Relaxed point defects in SnTa2O6 (C2/c)

Each is one defect in a periodic cell, named by the atoms that it adds and removes. Nearby atoms may have rearranged, and its site needn't be the most stable one. Unless it was free, the lattice is the bulk crystal's, which may come from another functional.

One O vacancy (O47Sn8Ta16, charge +2), loosely relaxed in r2SCAN:
71
Lattice="8.5167 2.4353 5.527 8.7473 2.4353 -5.5821 0.1153 9.7411 -5.5546" pbc="T T T"
O 6.313 9.554 -7.941
Sn 8.769 6.168 -6.955
Sn 8.762 11.035 -6.949
Ta 5.825 8.473 -6.503
O 3.893 9.416 -6.38
O 12.553 11.912 -6.442
O 7.494 7.697 -6.084
O 11.243 9.547 -5.963
O 6.233 5.05 -5.178
O 14.896 12.394 -5.203
O 9.985 6.919 -5.058
O 1.321 9.284 -5.08
O 6.244 9.946 -5.14
O 10.069 11.834 -5.1
O 4.917 7.591 -4.752
O 13.61 10.066 -4.791
Ta 11.635 6.115 -4.698
Ta 2.978 8.373 -4.734
Ta 11.714 10.972 -4.668
Sn 8.738 3.557 -4.175
Sn 8.695 8.47 -4.236
Ta 5.796 6.111 -3.686
O 12.487 7.615 -3.657
Ta 14.437 8.547 -3.741
O 3.749 9.995 -3.658
Ta 5.396 10.818 -3.739
Ta 14.41 13.44 -3.729
O 3.864 5.173 -3.58
O 12.501 12.482 -3.625
O 7.433 2.078 -3.309
O 7.442 6.948 -3.327
O 16.094 9.345 -3.347
O 11.207 5.063 -3.182
O 2.538 7.473 -3.177
O 11.184 9.947 -3.201
O 14.817 7.079 -2.458
O 6.219 4.678 -2.385
O 6.25 9.658 -2.407
O 9.913 2.833 -2.298
O 9.932 7.673 -2.331
O 1.321 5.252 -2.232
O 4.892 2.15 -1.959
O 13.502 4.552 -2.016
O 4.907 7.041 -1.978
Ta 11.604 8.422 -1.993
O 13.532 9.427 -1.997
Ta 2.995 1.18 -1.877
Ta 11.52 3.669 -1.806
Ta 2.982 6.047 -1.832
Sn 8.61 6.228 -1.435
Sn 8.771 11.064 -1.337
Ta 14.355 6.047 -0.962
Ta 5.766 3.611 -0.9
O 12.384 6.957 -0.874
Ta 5.735 8.539 -0.941
O 3.811 4.556 -0.805
O 16.011 5.231 -0.652
O 7.408 7.765 -0.569
O 7.424 2.819 -0.478
O 11.048 9.472 -0.478
O 2.514 2.224 -0.385
O 10.946 4.633 -0.326
O 6.161 5.094 0.356
O 9.884 6.941 0.512
O 4.883 2.733 0.842
O 13.432 5.159 0.754
Ta 11.567 6.189 0.897
Sn 8.999 3.82 1.182
Sn 8.608 8.441 1.407
O 11.022 5.04 2.311
O 9.831 2.846 3.241

One Ta vacancy (O48Sn8Ta15, charge -5), loosely relaxed in r2SCAN:
71
Lattice="8.5167 2.4353 5.527 8.7473 2.4353 -5.5821 0.1153 9.7411 -5.5546" pbc="T T T"
O 7.587 11.781 -8.874
O 6.302 9.502 -7.996
Sn 8.833 6.135 -6.945
Sn 8.81 11.117 -6.907
O 12.564 11.868 -6.397
Ta 5.917 8.624 -6.325
O 3.964 9.46 -6.348
O 7.518 7.55 -6.102
O 11.234 9.574 -6.015
O 6.626 9.852 -5.27
O 6.245 5.043 -5.164
O 14.879 12.385 -5.202
O 9.987 6.897 -5.147
O 10.014 11.796 -5.077
O 1.386 9.373 -4.986
Ta 11.703 6.107 -4.687
O 4.969 7.605 -4.746
Ta 3.029 8.583 -4.666
O 13.551 10.041 -4.722
Ta 11.677 10.996 -4.681
Sn 8.597 8.444 -4.302
Sn 8.744 3.51 -4.219
Ta 5.755 6.063 -3.687
O 12.457 7.61 -3.664
Ta 14.396 8.614 -3.671
Ta 14.433 13.41 -3.697
O 3.832 5.195 -3.641
O 12.493 12.493 -3.649
O 3.717 9.93 -3.517
O 7.429 6.912 -3.325
O 16.087 9.368 -3.337
O 11.155 5.082 -3.214
O 2.483 7.456 -3.244
O 11.161 9.949 -3.223
O 6.14 4.705 -2.356
O 14.821 7.111 -2.424
O 1.267 5.26 -2.264
O 9.956 7.669 -2.281
O 6.446 9.485 -2.321
O 10.039 12.542 -2.302
O 9.92 2.889 -2.229
O 4.94 2.121 -1.967
Ta 11.711 3.616 -1.991
O 4.854 7.05 -2
O 13.493 9.385 -2.021
Ta 2.987 1.191 -1.867
Ta 2.943 6.073 -1.918
Ta 11.623 8.511 -1.904
O 13.424 4.603 -1.807
Sn 8.34 10.936 -1.785
Sn 8.652 6.206 -1.424
Ta 14.351 6.011 -0.983
Ta 5.731 8.546 -0.999
O 3.75 4.619 -0.911
Ta 5.696 3.594 -0.8
O 12.423 7.013 -0.846
O 7.425 2.886 -0.562
O 15.994 5.202 -0.537
O 7.366 7.645 -0.469
O 2.426 2.215 -0.408
O 11.113 4.664 -0.418
O 11.113 9.528 -0.446
O 6.127 5.106 0.406
O 9.877 6.927 0.496
O 4.713 2.88 0.675
O 13.473 5.188 0.845
Ta 11.543 6.061 0.826
Sn 8.585 8.433 1.327
Sn 8.565 3.59 1.401
O 7.45 2.203 2.252
O 11.114 5.114 2.388

One Ta vacancy (O48Sn8Ta15, charge -4, atomic moments summing to 0.8 μB), loosely relaxed in r2SCAN:
71
Lattice="8.5167 2.4353 5.527 8.7473 2.4353 -5.5821 0.1153 9.7411 -5.5546" pbc="T T T"
O 7.581 11.79 -8.868
O 6.307 9.526 -7.955
Sn 8.834 6.128 -6.931
Sn 8.8 11.101 -6.927
O 3.946 9.453 -6.358
O 12.596 11.879 -6.405
Ta 5.91 8.613 -6.311
O 7.521 7.549 -6.097
O 11.247 9.581 -6.022
O 6.268 5.027 -5.154
O 6.594 9.806 -5.2
O 9.983 6.896 -5.144
O 10.034 11.812 -5.102
O 14.883 12.36 -5.146
O 1.337 9.317 -5.041
O 4.931 7.578 -4.761
Ta 11.704 6.106 -4.682
Ta 3.014 8.569 -4.674
O 13.58 10.052 -4.749
Ta 11.688 10.998 -4.694
Sn 8.596 8.45 -4.319
Sn 8.775 3.497 -4.195
Ta 5.758 6.06 -3.689
O 12.457 7.614 -3.668
Ta 14.403 8.612 -3.669
Ta 14.424 13.415 -3.671
O 3.834 5.19 -3.636
O 12.484 12.487 -3.641
O 3.697 9.922 -3.533
O 7.412 6.944 -3.319
O 2.47 7.448 -3.252
O 16.091 9.361 -3.324
O 11.152 5.08 -3.211
O 11.161 9.956 -3.233
O 14.817 7.103 -2.42
O 9.919 2.874 -2.251
O 6.134 4.718 -2.347
O 1.272 5.262 -2.262
O 9.94 7.686 -2.281
O 9.988 12.506 -2.287
O 6.657 9.609 -2.15
O 4.906 2.119 -1.955
Ta 11.709 3.613 -1.989
O 4.871 7.103 -2.013
O 13.493 9.387 -2.031
Ta 2.97 1.177 -1.862
Ta 2.951 6.073 -1.92
Ta 11.613 8.517 -1.919
O 13.422 4.61 -1.826
Sn 8.285 11.096 -1.82
Sn 8.658 6.195 -1.44
Ta 14.315 6.025 -0.982
Ta 5.776 8.547 -0.964
O 3.753 4.624 -0.909
Ta 5.69 3.595 -0.795
O 12.425 7.015 -0.845
O 7.426 2.883 -0.58
O 15.981 5.152 -0.578
O 11.078 9.523 -0.465
O 2.424 2.205 -0.409
O 11.114 4.66 -0.424
O 7.359 7.597 -0.444
O 6.132 5.091 0.417
O 9.877 6.912 0.501
O 4.708 2.877 0.676
O 13.47 5.184 0.843
Ta 11.542 6.056 0.836
Sn 8.607 3.617 1.306
Sn 8.608 8.41 1.362
O 7.468 2.213 2.149
O 11.094 5.091 2.383

One Sn vacancy (O48Sn7Ta16, charge -2), loosely relaxed in r2SCAN:
71
Lattice="8.5167 2.4353 5.527 8.7473 2.4353 -5.5821 0.1153 9.7411 -5.5546" pbc="T T T"
O 7.492 11.757 -8.807
O 6.265 9.501 -7.973
O 10.094 12.536 -7.746
Sn 8.712 11.102 -7.152
Sn 8.775 6.161 -6.955
Ta 5.834 8.489 -6.474
O 3.914 9.432 -6.398
O 12.56 11.881 -6.404
O 7.513 7.694 -6.1
O 11.248 9.534 -5.985
O 6.252 5.104 -5.2
O 6.239 9.939 -5.18
O 14.917 12.372 -5.209
O 9.979 6.912 -5.069
O 1.421 9.319 -5.107
O 9.994 11.782 -5.025
O 13.594 10.045 -4.766
Ta 11.651 6.107 -4.686
O 4.973 7.609 -4.739
Ta 3.01 8.583 -4.654
Ta 11.653 11.001 -4.689
Sn 8.723 8.442 -4.191
Ta 5.782 6.114 -3.719
O 12.484 7.612 -3.663
Ta 14.409 8.544 -3.727
Ta 5.788 11.005 -3.688
Ta 14.425 13.449 -3.731
O 3.855 5.177 -3.628
O 3.848 10.064 -3.606
O 12.461 12.479 -3.633
O 16.08 9.354 -3.353
O 7.444 11.791 -3.376
O 7.459 6.91 -3.328
O 11.18 5.107 -3.196
O 2.528 7.498 -3.178
O 11.191 9.934 -3.211
O 6.177 4.685 -2.396
O 14.825 7.116 -2.434
O 6.197 9.531 -2.409
O 1.304 5.238 -2.26
O 9.927 7.691 -2.29
O 4.881 2.127 -1.961
O 13.544 4.573 -2.011
O 4.89 7.013 -1.965
O 13.527 9.424 -1.989
Ta 2.962 1.175 -1.88
Ta 11.576 3.615 -1.937
Ta 2.968 6.067 -1.89
Ta 11.606 8.487 -1.903
Sn 8.652 6.164 -1.439
Sn 8.717 11.098 -1.234
Ta 5.715 3.617 -0.938
Ta 14.385 6.038 -0.936
O 12.405 6.995 -0.878
Ta 5.717 8.505 -0.918
O 3.794 4.572 -0.847
O 15.992 5.242 -0.664
O 7.384 2.836 -0.55
O 7.387 7.68 -0.544
O 2.503 2.252 -0.418
O 11.126 4.679 -0.431
O 11.168 9.507 -0.416
O 6.133 5.069 0.371
O 9.866 6.916 0.485
O 4.831 2.743 0.804
O 13.47 5.193 0.77
Ta 11.543 6.114 0.851
Sn 8.608 3.533 1.351
Sn 8.601 8.424 1.355
O 11.078 5.073 2.341
O 9.807 2.836 3.271

One interstitial O atom (O49Sn8Ta16, charge -2), loosely relaxed in r2SCAN:
73
Lattice="8.5167 2.4353 5.527 8.7473 2.4353 -5.5821 0.1153 9.7411 -5.5546" pbc="T T T"
O 7.552 11.779 -8.873
O 6.308 9.525 -7.93
O 9.973 7.854 -7.645
Sn 8.775 6.143 -7.274
Sn 8.767 11.036 -6.955
Ta 5.792 8.431 -6.513
O 3.946 9.46 -6.354
O 12.536 11.876 -6.399
O 7.424 7.578 -6.139
O 11.241 9.559 -5.953
O 14.895 12.333 -5.174
O 6.245 5.005 -5.12
O 9.961 6.829 -5.127
O 6.252 9.858 -5.148
O 9.989 11.785 -5.059
O 1.327 9.387 -5.013
O 13.54 10.015 -4.769
Ta 11.605 6.095 -4.686
O 4.893 7.569 -4.741
Ta 3.003 8.574 -4.666
Ta 11.633 10.946 -4.604
Sn 8.705 8.418 -4.418
Sn 8.67 3.568 -4.196
Ta 5.724 6.104 -3.706
Ta 14.292 8.52 -3.676
Ta 5.765 10.947 -3.71
Ta 14.388 13.424 -3.722
O 3.75 5.163 -3.618
O 12.409 7.575 -3.592
O 3.834 10.055 -3.597
O 12.522 12.409 -3.605
O 7.376 6.951 -3.389
O 15.89 9.422 -3.287
O 7.428 11.726 -3.304
O 11.158 5.065 -3.174
O 2.555 7.522 -3.176
O 11.135 9.916 -3.169
O 9.83 7.74 -2.663
O 6.153 4.686 -2.369
O 14.817 7.077 -2.395
O 6.158 9.513 -2.375
O 9.929 2.801 -2.272
O 9.948 12.511 -2.263
O 13.523 4.532 -1.978
O 4.874 6.993 -1.954
O 13.406 9.384 -1.958
Ta 2.979 1.186 -1.878
O 4.947 2.1 -1.915
Ta 11.588 3.601 -1.881
Ta 2.941 6.073 -1.857
Ta 11.438 8.369 -1.804
Sn 8.676 6.242 -1.635
Sn 8.675 11.031 -1.372
Ta 5.706 3.615 -0.891
Ta 14.325 6.011 -0.926
O 12.515 6.954 -0.863
Ta 5.689 8.475 -0.897
O 3.766 4.559 -0.817
O 7.364 7.634 -0.576
O 7.387 2.83 -0.544
O 16.036 5.251 -0.54
O 11.082 9.735 -0.526
O 2.506 2.184 -0.362
O 11.066 4.666 -0.421
O 10.277 7.429 -0.38
O 6.095 5.045 0.433
O 4.835 2.711 0.827
O 13.442 5.121 0.788
Ta 11.34 6.179 0.824
Sn 8.67 8.265 1.185
Sn 8.597 3.535 1.395
O 9.511 6.334 1.469
O 11.234 4.964 2.36

One interstitial Ta atom (O48Sn8Ta17, charge +5), loosely relaxed in r2SCAN:
73
Lattice="8.5167 2.4353 5.527 8.7473 2.4353 -5.5821 0.1153 9.7411 -5.5546" pbc="T T T"
O 7.546 11.782 -8.874
O 6.319 9.503 -7.98
Sn 8.84 6.175 -6.862
Sn 8.794 11.12 -6.898
Ta 5.859 8.519 -6.451
O 3.876 9.394 -6.396
O 12.553 11.852 -6.398
O 7.519 7.712 -6.141
O 11.248 9.544 -5.962
O 6.229 5.035 -5.178
O 6.246 9.962 -5.189
O 14.936 12.351 -5.22
O 10.011 6.904 -5.074
O 9.967 11.757 -5.057
O 1.339 9.321 -5.021
O 13.568 10.021 -4.759
Ta 11.645 6.032 -4.718
O 4.94 7.614 -4.741
Ta 3.065 8.598 -4.665
Ta 11.655 10.944 -4.621
Sn 8.641 3.451 -4.282
Sn 8.721 8.511 -4.25
Ta 5.769 6.113 -3.727
Sn 0.447 6.666 -3.652
Ta 5.78 11.023 -3.702
Ta 14.414 13.366 -3.736
O 3.855 5.157 -3.605
O 12.443 7.577 -3.641
Ta 14.116 8.508 -3.599
O 3.834 10.08 -3.621
O 12.481 12.462 -3.631
O 7.525 6.838 -3.478
O 16.065 9.261 -3.492
O 7.452 11.818 -3.313
O 2.483 7.477 -3.2
O 11.039 5.129 -3.139
O 11.175 9.92 -3.147
O 6.2 4.695 -2.376
O 14.834 7.08 -2.445
O 6.196 9.546 -2.419
O 9.941 2.823 -2.268
Sn 8.979 5.721 -2.332
O 9.926 7.619 -2.349
O 1.323 5.312 -2.207
O 13.503 4.568 -2.012
O 4.867 7.026 -1.996
O 13.511 9.41 -1.967
Ta 2.962 1.142 -1.898
O 4.911 2.114 -1.949
Ta 11.614 3.596 -1.869
Ta 3.055 6.049 -1.814
Ta 11.499 8.471 -1.806
Sn 8.633 10.991 -1.432
Ta 5.714 3.573 -0.96
Ta 14.344 6.047 -0.962
Ta 5.643 8.558 -0.954
O 12.406 6.99 -0.852
O 3.844 4.569 -0.78
O 7.327 7.583 -0.665
O 7.402 2.838 -0.5
O 16.029 5.257 -0.535
O 2.481 2.183 -0.379
O 11.11 4.648 -0.417
O 11.014 9.497 -0.345
O 6.296 5.171 0.39
Ta 8 6.265 0.431
O 9.818 6.8 0.611
O 4.852 2.789 0.827
O 13.447 5.137 0.786
Ta 11.643 6.058 0.913
Sn 8.658 3.461 1.406
O 11.094 5.062 2.384
O 9.788 2.834 3.214

One interstitial Ta atom (O48Sn8Ta17, charge +4, atomic moments summing to 0.7 μB), loosely relaxed in r2SCAN:
73
Lattice="8.5167 2.4353 5.527 8.7473 2.4353 -5.5821 0.1153 9.7411 -5.5546" pbc="T T T"
O 7.552 11.784 -8.871
O 6.328 9.497 -7.976
Sn 8.797 11.132 -6.872
Sn 8.811 6.15 -6.843
Ta 5.844 8.496 -6.46
O 3.879 9.399 -6.392
O 12.546 11.853 -6.405
O 7.51 7.704 -6.132
O 11.233 9.558 -5.98
O 6.234 5.033 -5.187
O 6.237 9.954 -5.197
O 14.925 12.351 -5.212
O 9.999 6.903 -5.061
O 1.334 9.31 -5.033
O 9.967 11.782 -5.047
O 13.55 10.036 -4.763
Ta 11.655 6.064 -4.702
O 4.935 7.606 -4.742
Ta 3.046 8.568 -4.669
Ta 11.652 10.955 -4.62
Sn 8.648 3.45 -4.299
Sn 8.719 8.501 -4.229
Ta 5.759 6.107 -3.733
Ta 5.78 11.017 -3.716
Ta 14.417 13.371 -3.724
O 3.871 5.148 -3.594
Sn 0.328 6.621 -3.589
O 12.443 7.581 -3.632
Ta 14.174 8.515 -3.633
O 3.835 10.057 -3.628
O 12.486 12.464 -3.624
O 7.503 6.849 -3.471
O 16.028 9.242 -3.392
O 7.456 11.802 -3.325
O 11.078 5.115 -3.153
O 2.451 7.447 -3.218
O 11.161 9.916 -3.164
O 14.816 7.044 -2.464
O 6.224 4.701 -2.378
O 9.93 7.614 -2.356
O 6.19 9.546 -2.424
O 9.939 2.81 -2.273
Sn 8.937 5.709 -2.306
O 1.304 5.285 -2.195
O 13.51 4.549 -2.015
O 4.851 7.027 -2.003
O 13.497 9.41 -1.964
Ta 2.966 1.151 -1.88
O 4.926 2.133 -1.941
Ta 11.613 3.595 -1.89
Ta 3.036 6.05 -1.826
Ta 11.521 8.453 -1.833
Sn 8.644 10.987 -1.447
Ta 14.346 6.037 -0.977
Ta 5.629 8.559 -0.959
Ta 5.727 3.609 -0.941
O 12.421 6.975 -0.857
O 3.843 4.582 -0.783
O 7.317 7.612 -0.702
O 7.409 2.865 -0.487
O 16.029 5.239 -0.548
O 2.494 2.203 -0.378
O 11.141 4.622 -0.415
O 11.043 9.504 -0.38
O 6.279 5.21 0.389
Ta 8.071 6.387 0.452
O 9.908 6.818 0.559
O 4.86 2.796 0.829
O 13.47 5.131 0.787
Ta 11.662 6.044 0.907
Sn 8.643 3.504 1.417
O 11.096 5.058 2.382
O 9.799 2.831 3.242

One interstitial Sn atom (O48Sn9Ta16, charge +4), loosely relaxed in r2SCAN:
73
Lattice="8.5167 2.4353 5.527 8.7473 2.4353 -5.5821 0.1153 9.7411 -5.5546" pbc="T T T"
O 7.519 11.804 -8.824
O 6.3 9.519 -7.969
Sn 8.819 6.171 -6.907
Sn 8.769 11.063 -6.944
Ta 5.834 8.526 -6.453
O 3.875 9.432 -6.383
O 12.531 11.871 -6.383
O 7.512 7.728 -6.141
O 11.24 9.543 -5.942
O 6.244 9.961 -5.167
O 14.898 12.406 -5.224
O 6.239 5.047 -5.138
O 9.989 11.781 -5.056
O 9.982 6.894 -5.021
O 1.337 9.376 -5.027
Ta 11.69 6.121 -4.702
O 4.939 7.621 -4.724
O 13.579 10.067 -4.734
Ta 3.032 8.566 -4.644
Ta 11.682 10.965 -4.631
Sn 8.702 8.542 -4.301
Sn 8.636 3.415 -4.214
Ta 5.75 6.121 -3.695
Ta 5.743 10.98 -3.672
Ta 14.375 13.386 -3.737
O 3.873 5.168 -3.584
O 12.505 7.61 -3.639
Ta 14.301 8.58 -3.629
O 3.82 10.081 -3.599
O 12.474 12.485 -3.62
O 7.521 6.869 -3.449
O 2.505 7.481 -3.193
O 11.179 9.939 -3.16
O 11.053 5.143 -3.146
Sn 9.042 5.748 -2.504
O 6.227 4.696 -2.354
O 14.859 7.111 -2.405
O 6.204 9.543 -2.401
O 9.926 2.84 -2.275
O 9.97 7.606 -2.349
O 1.296 5.306 -2.188
O 13.491 4.581 -1.98
O 4.874 7.019 -1.963
O 13.531 9.429 -1.973
Ta 2.954 1.188 -1.854
O 4.854 2.126 -1.946
Ta 11.558 8.483 -1.857
Ta 11.619 3.58 -1.838
Ta 3.008 6.085 -1.832
Sn 8.633 11.014 -1.375
Ta 5.7 3.584 -0.936
Ta 14.334 6.07 -0.947
Ta 5.744 8.489 -0.906
O 3.8 4.566 -0.805
O 12.446 7.014 -0.846
O 7.388 2.84 -0.475
O 16.04 5.296 -0.469
O 7.335 7.612 -0.539
O 2.461 2.229 -0.373
O 11.061 4.716 -0.439
O 11.061 9.54 -0.398
Sn 8.175 5.857 0.16
O 6.158 5.109 0.378
O 9.873 6.98 0.652
O 4.821 2.756 0.836
O 13.436 5.163 0.799
Ta 11.597 6.105 0.911
Sn 8.646 3.366 1.435
Sn 8.785 8.665 1.617
O 7.411 6.781 2.01
O 7.302 2.083 2.287
O 11.04 5.061 2.352
O 9.758 2.862 3.213

One interstitial Sn atom (O48Sn9Ta16, charge +2), loosely relaxed in r2SCAN:
73
Lattice="8.5167 2.4353 5.527 8.7473 2.4353 -5.5821 0.1153 9.7411 -5.5546" pbc="T T T"
O 7.576 11.728 -8.831
O 6.323 9.485 -7.998
O 10.126 12.419 -7.648
Sn 8.76 6.294 -7.181
Sn 8.886 10.851 -6.724
Ta 5.858 8.476 -6.515
O 3.946 9.394 -6.423
O 12.599 11.875 -6.4
O 7.526 7.647 -6.117
O 11.231 9.581 -6.012
Sn 9.148 3.912 -5.468
O 6.348 5.01 -5.162
O 6.281 9.939 -5.224
O 14.935 12.371 -5.222
O 10.018 6.873 -5.087
O 1.422 9.324 -5.126
O 9.996 11.761 -4.968
O 4.99 7.596 -4.763
O 13.6 10.031 -4.785
Ta 3.051 8.549 -4.673
Ta 11.702 10.962 -4.665
Ta 11.678 6.126 -4.648
Sn 8.733 8.336 -4.187
Ta 5.792 6.125 -3.749
Ta 14.434 8.555 -3.735
Ta 5.801 10.951 -3.727
O 12.504 12.468 -3.65
Ta 14.464 13.416 -3.744
O 3.886 5.179 -3.619
O 12.517 7.586 -3.643
O 3.892 10.03 -3.618
O 16.094 9.416 -3.401
O 7.492 11.769 -3.43
O 7.459 6.869 -3.294
O 11.142 5.001 -3.239
O 2.575 7.512 -3.186
O 11.21 9.926 -3.192
Sn 8.285 3.876 -2.762
O 6.145 4.619 -2.404
O 14.885 7.129 -2.418
O 6.264 9.56 -2.399
O 1.322 5.345 -2.288
O 9.978 7.643 -2.28
O 4.923 2.099 -1.957
O 13.54 4.566 -2.027
O 4.932 6.999 -1.971
O 13.547 9.409 -2.007
Ta 3.06 1.147 -1.925
Ta 11.661 3.599 -1.898
Ta 3.022 6.08 -1.893
Ta 11.644 8.485 -1.887
Sn 8.634 10.886 -1.617
Sn 8.753 6.307 -1.204
Ta 14.352 6.041 -0.977
Ta 5.66 3.6 -0.868
O 12.482 6.992 -0.869
Ta 5.739 8.5 -0.928
O 7.485 2.942 -0.765
O 3.799 4.561 -0.834
O 16.013 5.136 -0.744
O 11.144 4.704 -0.462
O 7.439 7.77 -0.52
O 2.587 2.185 -0.404
O 11.164 9.489 -0.407
O 6.169 5.058 0.38
O 9.929 6.971 0.523
O 4.863 2.73 0.815
O 13.497 5.168 0.775
Ta 11.603 6.111 0.878
Sn 8.666 3.618 1.408
Sn 8.65 8.575 1.359
O 11.098 5.057 2.336
O 9.782 2.911 3.386

One interstitial Sn atom (O48Sn9Ta16, charge +3, atomic moments summing to 0.9 μB), loosely relaxed in r2SCAN:
73
Lattice="8.5167 2.4353 5.527 8.7473 2.4353 -5.5821 0.1153 9.7411 -5.5546" pbc="T T T"
O 7.552 11.789 -8.852
O 6.33 9.5 -7.999
O 10.093 12.465 -7.672
Sn 8.75 6.318 -7.105
Sn 8.893 10.85 -6.732
Ta 5.848 8.493 -6.516
O 3.943 9.402 -6.42
O 12.595 11.866 -6.408
O 7.524 7.664 -6.102
O 11.239 9.562 -6.009
Sn 9.156 3.922 -5.448
O 6.339 5.018 -5.158
O 6.286 9.945 -5.224
O 14.946 12.364 -5.225
O 10.02 6.883 -5.091
O 1.43 9.372 -5.115
O 10 11.748 -4.983
O 4.984 7.605 -4.761
O 13.612 10.029 -4.778
Ta 3.046 8.551 -4.664
Ta 11.705 10.956 -4.668
Ta 11.688 6.137 -4.644
Sn 8.738 8.368 -4.187
Ta 14.459 13.414 -3.752
Ta 5.788 6.139 -3.748
Ta 14.443 8.547 -3.737
Ta 5.801 10.944 -3.721
O 3.886 5.171 -3.623
O 12.533 7.59 -3.642
O 3.891 10.026 -3.616
O 12.497 12.472 -3.645
O 7.489 11.759 -3.417
O 7.467 6.877 -3.292
O 16.124 9.366 -3.345
O 11.158 5.014 -3.235
O 2.559 7.502 -3.184
O 11.211 9.927 -3.192
Sn 8.279 3.879 -2.752
O 6.198 4.615 -2.42
O 14.881 7.123 -2.415
O 6.26 9.542 -2.401
O 1.331 5.283 -2.287
O 9.988 7.655 -2.299
O 4.908 2.105 -1.956
O 13.549 4.562 -2.018
O 4.929 6.983 -1.97
O 13.55 9.416 -2.004
Ta 3.052 1.15 -1.925
Ta 11.667 3.602 -1.896
Ta 3.019 6.073 -1.897
Ta 11.659 8.5 -1.88
Sn 8.628 10.894 -1.603
Sn 8.763 6.331 -1.286
Ta 14.35 6.049 -0.973
Ta 5.661 3.596 -0.871
O 12.483 6.997 -0.867
Ta 5.739 8.489 -0.927
O 7.494 2.943 -0.778
O 3.81 4.548 -0.843
O 16.053 5.192 -0.727
O 11.144 4.694 -0.465
O 7.43 7.711 -0.521
O 2.517 2.177 -0.384
O 11.15 9.502 -0.406
O 6.179 5.052 0.377
O 9.903 6.921 0.462
O 4.862 2.723 0.798
O 13.479 5.159 0.769
Ta 11.597 6.104 0.878
Sn 8.667 3.599 1.403
Sn 8.649 8.518 1.354
O 11.082 5.059 2.341
O 9.777 2.91 3.389

O in place of one Ta atom (O49Sn8Ta15, charge +1), loosely relaxed in r2SCAN:
72
Lattice="8.5167 2.4353 5.527 8.7473 2.4353 -5.5821 0.1153 9.7411 -5.5546" pbc="T T T"
O 7.665 11.64 -8.646
O 6.3 9.429 -8.029
Sn 8.779 11.495 -6.824
Sn 8.705 6.305 -6.742
Ta 5.752 8.519 -6.495
O 12.611 11.957 -6.452
O 4.045 9.569 -6.276
O 11.068 9.769 -6.126
O 7.296 7.617 -5.762
O 8.144 9.896 -5.705
O 6.69 10.041 -5.403
O 14.93 12.445 -5.284
O 6.207 5.005 -5.161
O 9.971 11.922 -5.13
O 1.305 9.391 -5.001
O 9.832 7.208 -4.944
O 4.819 7.584 -4.764
O 13.491 10.067 -4.794
Ta 11.533 6.222 -4.673
Ta 11.72 11.051 -4.721
Ta 3.121 8.596 -4.589
Sn 8.796 3.591 -4.02
Sn 8.248 8.529 -3.888
Ta 14.423 13.385 -3.753
Ta 14.351 8.612 -3.696
O 3.77 5.187 -3.62
Ta 5.683 5.99 -3.65
O 12.355 7.689 -3.611
O 12.538 12.543 -3.646
O 3.634 10.006 -3.535
O 2.396 7.444 -3.32
O 11.19 10 -3.314
O 11.029 5.133 -3.217
O 7.419 6.757 -3.247
O 15.973 9.434 -3.244
O 8.541 10.482 -3.025
O 6.486 9.072 -2.632
O 14.73 7.13 -2.419
O 9.912 2.892 -2.279
O 6.063 4.661 -2.345
O 9.691 7.912 -2.314
O 1.138 5.357 -2.222
O 10.128 12.452 -2.189
Ta 11.79 3.768 -1.951
O 4.773 7.037 -1.999
Ta 11.497 8.517 -1.969
O 13.4 9.469 -1.976
O 4.914 2.143 -1.928
O 13.44 4.681 -1.876
Ta 2.844 6.136 -1.892
Ta 3.041 1.365 -1.845
Sn 8.542 6.157 -1.349
Sn 9.084 11.036 -1.173
Ta 5.723 8.54 -1.081
Ta 14.467 5.998 -0.958
O 3.644 4.691 -0.859
O 16.098 5.048 -0.848
O 12.267 7.13 -0.848
Ta 5.564 3.647 -0.726
O 10.773 9.829 -0.681
O 2.319 2.348 -0.422
O 7.31 2.918 -0.397
O 11.097 4.695 -0.422
O 7.301 7.652 -0.444
O 6.104 5.193 0.387
O 9.803 6.92 0.544
O 4.594 3.002 0.756
O 13.536 5.175 0.813
Ta 11.483 6.13 0.821
Sn 8.515 8.417 1.388
Sn 8.344 2.919 1.757
O 11.04 5.089 2.357

O in place of one Ta atom (O49Sn8Ta15, charge +3), loosely relaxed in r2SCAN:
72
Lattice="8.5167 2.4353 5.527 8.7473 2.4353 -5.5821 0.1153 9.7411 -5.5546" pbc="T T T"
O 7.608 11.667 -8.889
O 6.326 9.541 -7.896
O 9.992 12.408 -7.707
Sn 8.754 6.271 -6.855
Ta 5.688 8.34 -6.621
Sn 9.079 11.182 -6.381
O 12.65 11.916 -6.435
O 4.095 9.572 -6.276
O 10.869 9.917 -6.261
O 7.294 7.555 -5.938
O 14.942 12.352 -5.318
O 6.096 5.02 -5.219
O 8.168 9.86 -5.234
O 9.804 7.029 -5.081
O 1.352 9.48 -4.995
O 13.481 9.936 -4.861
O 10.167 12.081 -4.936
O 4.84 7.581 -4.84
Ta 11.599 6.137 -4.691
Ta 11.857 11.031 -4.697
Ta 3.103 8.569 -4.606
Sn 8.353 8.241 -4.118
Sn 8.785 3.504 -3.807
Ta 14.372 8.486 -3.78
Ta 14.477 13.392 -3.805
Ta 5.622 5.927 -3.656
O 3.72 5.127 -3.582
O 12.363 7.603 -3.612
O 12.574 12.415 -3.581
O 3.68 9.91 -3.495
O 2.367 7.365 -3.424
O 11.064 9.883 -3.442
O 11.006 4.982 -3.308
O 7.372 6.667 -3.316
O 15.935 9.407 -3.25
O 7.994 11.528 -3.17
O 6.72 11.565 -3.244
O 6.837 9.101 -2.599
O 14.751 7.085 -2.466
O 6.068 4.618 -2.356
O 9.621 7.842 -2.417
O 1.123 5.322 -2.278
O 10.15 12.49 -2.21
O 4.763 7.099 -2.081
O 13.359 9.454 -2.101
O 4.895 2.172 -2.045
Ta 11.372 8.524 -2.03
Ta 11.734 3.668 -1.945
Ta 2.835 6.146 -1.898
Ta 3.149 1.315 -1.791
O 13.312 4.684 -1.835
Sn 8.518 6.101 -1.376
Ta 5.828 8.551 -1.172
Sn 8.972 11.207 -1.142
Ta 14.407 5.99 -0.976
O 12.189 7.15 -0.884
Ta 5.749 3.523 -0.775
O 3.593 4.801 -0.807
O 10.767 9.861 -0.768
O 7.372 2.682 -0.559
O 16.052 5.187 -0.648
O 2.298 2.386 -0.541
O 10.988 4.698 -0.481
O 7.273 7.534 -0.437
O 6.211 5.063 0.348
O 9.769 6.877 0.491
O 4.589 2.899 0.617
Ta 11.501 6.114 0.737
O 13.444 5.145 0.779
Sn 8.511 8.372 1.348
Sn 9.075 3.816 1.746
O 10.961 4.917 2.217
